Relaxed crystal structures

SmCuS2 (P3m1), relaxed in HSE06:
{"group": "P3m1", "cell": {"a": 4.003, "c": 6.201}, "sites": [["Sm", "1a", 0, 0, 0], ["Cu", "1b", "1/3", "2/3", 0.3933], ["S", "1b", "1/3", "2/3", 0.7666], ["S", "1c", "2/3", "1/3", 0.2726]]}
